Relaxed structures: F-43m GaSb(110) on P63/mmc SrIn2P2(10-10)

3 cells of GaSb(110) on 1 of SrIn2P2(10-10), with [1-10] along [1-210]; the film is strained by −2.5% and −4.9% in the plane and +2.2% along its normal. The learned potential PET-MAD placed the film on the substrate, for up to three pairs of terminations. DFT then relaxed up to 6 Å on each side of the interface, with the rest of the substrate held and the rest of the film rigid, and the same atoms of each slab alone.

The interface (33 Ga, 28 In, 28 P, 33 Sb and 14 Sr atoms), relaxed in r2SCAN+rVV10:
136
Lattice="4.1076 0 0 0 17.8801 0 0 0 64" pbc="T T F"
In 4.106 12.035 7.105
In 0.003 14.798 7.088
P 2.055 16.114 7.739
P 2.053 10.722 7.755
Sr 4.106 0.213 8.984
Sr 4.107 8.73 8.985
P 2.052 1.941 10.121
P 2.054 7.002 10.117
In 2.051 12.015 10.177
In 2.054 14.823 10.168
In 4.105 3.091 11.236
In 0 5.859 11.234
P 4.105 10.882 11.306
P 0 15.947 11.304
Sr 2.053 0.072 12.502
Sr 2.051 8.865 12.499
P 0 1.946 13.691
P 0 6.994 13.691
In 0 12.021 13.691
In 0 14.8 13.691
In 2.054 3.081 14.877
In 2.054 5.859 14.877
P 2.054 10.886 14.877
P 2.054 15.934 14.877
Sr 0 0 16.063
Sr 0 8.94 16.063
P 2.054 1.946 17.249
P 2.054 6.994 17.249
In 2.054 12.021 17.249
In 2.054 14.8 17.249
In 0 3.081 18.434
In 0 5.859 18.434
P 0 10.886 18.434
P 0 15.934 18.434
Sr 2.054 0 19.62
Sr 2.054 8.94 19.62
P 0 1.946 20.806
P 0 6.994 20.806
In 0 12.021 20.806
In 0 14.8 20.806
In 2.054 3.081 21.992
In 2.054 5.859 21.992
P 2.054 10.886 21.992
P 2.054 15.934 21.992
Sr 0 0 23.177
Sr 0 8.94 23.177
P 2.054 1.946 24.363
P 2.054 6.994 24.363
In 2.054 12.021 24.363
In 2.054 14.8 24.363
In 0 3.081 25.549
In 0 5.859 25.549
P 0 10.886 25.549
P 0 15.934 25.549
Sr 2.057 9 26.767
Sr 2.046 17.829 26.88
P 4.096 1.956 27.874
P 0.006 7.045 27.885
In 0.002 11.952 28.028
In 4.09 14.819 28.009
In 2.062 5.871 28.945
In 2.041 3.066 28.986
P 2.057 10.879 29.164
P 2.033 15.84 29.191
Sr 0.007 9.103 30.452
Sr 4.071 17.198 30.966
P 2.003 1.716 31.176
P 2.061 6.982 31.356
In 0.004 5.449 31.755
In 4.056 2.691 32.406
Sb 1.845 10.971 34.109
Sb 1.899 17.137 34.138
Ga 3.951 0.881 34.478
Sb 1.889 4.871 34.477
Ga 3.899 12.33 34.928
Ga 3.943 6.308 35.138
Ga 1.859 15.863 36.458
Ga 1.858 9.888 36.573
Sb 3.912 14.249 36.687
Sb 3.898 2.142 36.793
Sb 3.913 8.296 36.784
Ga 1.839 3.702 36.853
Sb 1.86 11.223 38.88
Ga 3.913 12.811 38.911
Sb 1.851 17.083 38.865
Ga 3.904 0.761 38.997
Sb 1.855 5.253 38.953
Ga 3.909 6.814 38.963
Sb 3.908 2.271 41.142
Ga 1.855 3.832 41.142
Sb 3.908 8.231 41.142
Ga 1.855 9.792 41.142
Sb 3.908 14.191 41.142
Ga 1.855 15.752 41.142
Ga 3.909 0.852 43.35
Sb 1.854 5.251 43.35
Ga 3.909 6.812 43.35
Sb 1.854 11.211 43.35
Ga 3.909 12.772 43.35
Sb 1.854 17.171 43.35
Sb 3.908 2.271 45.557
Ga 1.855 3.832 45.558
Sb 3.908 8.231 45.557
Ga 1.855 9.792 45.558
Sb 3.908 14.191 45.557
Ga 1.855 15.752 45.558
Ga 3.909 0.852 47.766
Sb 1.854 5.251 47.765
Ga 3.909 6.812 47.766
Sb 1.854 11.211 47.765
Ga 3.909 12.772 47.766
Sb 1.854 17.171 47.765
Sb 3.908 2.271 49.973
Ga 1.855 3.832 49.974
Sb 3.908 8.231 49.973
Ga 1.855 9.792 49.974
Sb 3.908 14.191 49.973
Ga 1.855 15.752 49.974
Ga 3.909 0.836 52.153
Sb 1.854 5.226 52.209
Ga 3.909 6.796 52.153
Sb 1.854 11.186 52.209
Ga 3.909 12.756 52.153
Sb 1.854 17.146 52.209
Sb 3.906 2.28 54.336
Sb 3.906 8.24 54.336
Sb 3.906 14.2 54.336
Ga 1.853 3.868 54.508
Ga 1.853 9.828 54.508
Ga 1.853 15.788 54.508
Ga 3.902 0.37 56.084
Ga 3.902 6.33 56.084
Ga 3.902 12.29 56.084
Sb 1.848 5.013 56.914
Sb 1.848 10.973 56.914
Sb 1.848 16.933 56.914

The strained slab of F-43m GaSb(110) alone (33 Ga and 33 Sb atoms), relaxed in r2SCAN+rVV10:
66
Lattice="4.1076 0 0 0 17.8801 0 0 0 35.84" pbc="T T F"
Sb 1.84 5.037 6.551
Sb 1.84 10.996 6.551
Sb 1.84 16.957 6.55
Ga 3.893 0.401 7.378
Ga 3.893 6.361 7.378
Ga 3.894 12.32 7.378
Ga 1.841 3.899 8.966
Ga 1.842 9.859 8.967
Ga 1.841 15.819 8.966
Sb 3.895 2.312 9.137
Sb 3.895 8.272 9.138
Sb 3.895 14.232 9.136
Ga 3.895 0.863 11.328
Sb 1.842 5.253 11.257
Ga 3.895 6.823 11.328
Sb 1.842 11.214 11.258
Ga 3.896 12.784 11.328
Sb 1.842 17.173 11.257
Sb 3.895 2.302 13.505
Ga 1.842 3.864 13.505
Sb 3.895 8.262 13.505
Ga 1.842 9.824 13.505
Sb 3.895 14.222 13.505
Ga 1.842 15.784 13.505
Ga 3.896 0.883 15.713
Sb 1.842 5.282 15.713
Ga 3.896 6.843 15.713
Sb 1.842 11.242 15.713
Ga 3.896 12.804 15.713
Sb 1.842 17.202 15.713
Sb 3.895 2.302 17.92
Ga 1.842 3.864 17.921
Sb 3.895 8.262 17.92
Ga 1.842 9.824 17.921
Sb 3.895 14.222 17.92
Ga 1.842 15.784 17.921
Ga 3.896 0.883 20.129
Sb 1.842 5.282 20.128
Ga 3.896 6.843 20.129
Sb 1.842 11.242 20.128
Ga 3.896 12.804 20.129
Sb 1.842 17.202 20.128
Sb 3.895 2.302 22.336
Ga 1.842 3.864 22.337
Sb 3.895 8.262 22.336
Ga 1.842 9.824 22.337
Sb 3.895 14.222 22.336
Ga 1.842 15.784 22.337
Ga 3.897 0.868 24.516
Ga 3.897 6.828 24.516
Ga 3.897 12.788 24.516
Sb 1.842 5.257 24.572
Sb 1.842 11.217 24.572
Sb 1.842 17.177 24.572
Sb 3.893 2.311 26.699
Sb 3.893 8.271 26.699
Sb 3.893 14.231 26.699
Ga 1.841 3.9 26.871
Ga 1.841 9.86 26.871
Ga 1.841 15.82 26.871
Ga 3.889 0.401 28.447
Ga 3.889 6.361 28.447
Ga 3.889 12.321 28.447
Sb 1.835 5.044 29.277
Sb 1.835 11.005 29.277
Sb 1.835 16.965 29.277
